Relaxed structures: P63/mmc WS2(0001) on Fm-3m Xe(111)

7 cells of WS2(0001) on 4 of Xe(111), with [1-540] along [10-1]; the film is strained by +3.3% and +3.3% in the plane and −1.0% along its normal. The learned potential PET-MAD placed the film on the substrate, for up to three pairs of terminations. DFT then relaxed up to 6 Å on each side of the interface, with the rest of the substrate held and the rest of the film rigid, and the same atoms of each slab alone.

The interface (56 S, 28 W and 24 Xe atoms), relaxed in r2SCAN+rVV10:
108
Lattice="8.6563 0 0 -4.3282 7.4966 0 0 0 57.6" pbc="T T F"
Xe 2.156 1.24 7.197
Xe 6.484 1.24 7.197
Xe -0.009 4.989 7.197
Xe 4.32 4.989 7.197
Xe -0.012 2.498 10.81
Xe 4.316 2.498 10.81
Xe -2.176 6.246 10.81
Xe 2.152 6.246 10.81
Xe 0 0 14.421
Xe 4.328 0 14.421
Xe -2.164 3.748 14.421
Xe 2.164 3.748 14.421
Xe 2.164 1.249 17.955
Xe 6.492 1.249 17.955
Xe 0 4.998 17.955
Xe 4.328 4.998 17.955
Xe -2.136 6.246 21.539
Xe 2.214 6.246 21.544
Xe 0.045 2.526 21.589
Xe 4.374 2.488 21.573
Xe 0.032 0.027 25.114
Xe 2.274 3.754 25.201
Xe 0.076 7.472 25.174
Xe -2.105 3.776 25.253
S 3.66 0.988 28.926
S 6.754 2.055 28.922
S 1.185 3.125 28.93
S 4.281 4.197 28.923
S -1.283 5.272 28.922
S 1.808 6.339 28.922
S -3.756 7.408 28.934
W 5.516 0.629 30.452
W -0.05 1.698 30.458
W 3.042 2.77 30.457
W 6.136 3.842 30.453
W 0.569 4.913 30.455
W 3.661 5.982 30.457
W -1.902 7.055 30.458
S 3.666 0.983 31.988
S 6.751 2.055 31.985
S 1.187 3.128 31.985
S 4.283 4.197 31.984
S -1.283 5.269 31.988
S 1.804 6.343 31.984
S -3.757 7.408 31.987
S 5.515 0.636 35.094
S -0.05 1.707 35.094
S 3.042 2.778 35.094
S 6.133 3.848 35.094
S 0.568 4.919 35.094
S 3.66 5.99 35.094
S -1.905 7.061 35.094
W 3.66 0.993 36.628
W 6.752 2.064 36.628
W 1.187 3.135 36.628
W 4.278 4.206 36.628
W -1.286 5.277 36.628
W 1.805 6.348 36.628
W -3.76 7.419 36.628
S 5.514 0.635 38.161
S -0.05 1.706 38.161
S 3.041 2.777 38.161
S 6.133 3.848 38.161
S 0.568 4.919 38.161
S 3.66 5.99 38.161
S -1.905 7.061 38.161
S 3.654 0.993 41.234
S 6.745 2.064 41.234
S 1.18 3.135 41.234
S 4.272 4.206 41.234
S -1.293 5.277 41.234
S 1.799 6.348 41.234
S -3.766 7.419 41.234
W 5.509 0.636 42.769
W -0.056 1.707 42.769
W 3.036 2.778 42.769
W 6.128 3.849 42.769
W 0.563 4.92 42.769
W 3.654 5.991 42.769
W -1.911 7.062 42.769
S 3.654 0.992 44.304
S 6.745 2.063 44.304
S 1.18 3.134 44.304
S 4.272 4.205 44.304
S -1.293 5.276 44.304
S 1.799 6.347 44.304
S -3.766 7.418 44.304
S 5.515 0.637 47.365
S -0.05 1.708 47.365
S 3.042 2.779 47.365
S 6.133 3.85 47.365
S 0.569 4.921 47.365
S 3.66 5.992 47.365
S -1.905 7.063 47.365
W 3.659 0.993 48.899
W 6.751 2.064 48.899
W 1.186 3.135 48.899
W 4.278 4.206 48.899
W -1.287 5.277 48.899
W 1.805 6.348 48.899
W -3.76 7.418 48.899
S 5.516 0.635 50.434
S -0.049 1.706 50.434
S 3.042 2.777 50.434
S 6.134 3.848 50.434
S 0.569 4.919 50.434
S 3.661 5.99 50.434
S -1.904 7.061 50.434

The strained slab of P63/mmc WS2(0001) alone (56 S and 28 W atoms), relaxed in r2SCAN+rVV10:
84
Lattice="8.6563 0 0 -4.3282 7.4966 0 0 0 34.56" pbc="T T F"
S 3.668 0.986 6.535
S 6.76 2.057 6.535
S 1.195 3.128 6.535
S 4.286 4.199 6.535
S -1.279 5.27 6.535
S 1.813 6.341 6.535
S -3.752 7.412 6.535
W 5.522 0.629 8.064
W -0.043 1.7 8.064
W 3.049 2.771 8.064
W 6.14 3.842 8.064
W 0.576 4.913 8.064
W 3.667 5.984 8.064
W -1.897 7.055 8.064
S 3.668 0.986 9.594
S 6.76 2.057 9.594
S 1.195 3.128 9.594
S 4.286 4.198 9.594
S -1.278 5.269 9.594
S 1.813 6.34 9.594
S -3.752 7.411 9.594
S 5.525 0.617 12.672
S -0.04 1.688 12.672
S 3.051 2.759 12.672
S 6.143 3.83 12.672
S 0.578 4.901 12.672
S 3.67 5.972 12.672
S -1.895 7.043 12.672
W 3.67 0.975 14.206
W 6.761 2.046 14.206
W 1.197 3.116 14.206
W 4.288 4.187 14.206
W -1.277 5.258 14.206
W 1.815 6.329 14.206
W -3.75 7.4 14.206
S 5.524 0.617 15.74
S -0.041 1.688 15.74
S 3.051 2.759 15.74
S 6.143 3.83 15.74
S 0.578 4.901 15.74
S 3.669 5.972 15.74
S -1.895 7.042 15.74
S 3.663 0.975 18.812
S 6.755 2.046 18.812
S 1.19 3.116 18.812
S 4.282 4.188 18.812
S -1.283 5.258 18.812
S 1.808 6.329 18.812
S -3.756 7.4 18.812
W 5.519 0.618 20.347
W -0.046 1.689 20.347
W 3.046 2.759 20.347
W 6.137 3.83 20.347
W 0.573 4.901 20.347
W 3.664 5.972 20.347
W -1.901 7.043 20.347
S 3.663 0.974 21.882
S 6.755 2.045 21.882
S 1.19 3.116 21.882
S 4.281 4.186 21.882
S -1.283 5.257 21.882
S 1.808 6.328 21.882
S -3.756 7.399 21.882
S 5.525 0.618 24.943
S -0.04 1.689 24.943
S 3.052 2.76 24.943
S 6.143 3.831 24.943
S 0.578 4.902 24.943
S 3.67 5.973 24.943
S -1.895 7.044 24.943
W 3.669 0.974 26.477
W 6.761 2.045 26.477
W 1.196 3.116 26.477
W 4.287 4.187 26.477
W -1.277 5.258 26.477
W 1.814 6.329 26.477
W -3.751 7.4 26.477
S 5.525 0.617 28.012
S -0.039 1.687 28.012
S 3.052 2.758 28.012
S 6.144 3.829 28.012
S 0.579 4.9 28.012
S 3.67 5.971 28.012
S -1.894 7.042 28.012
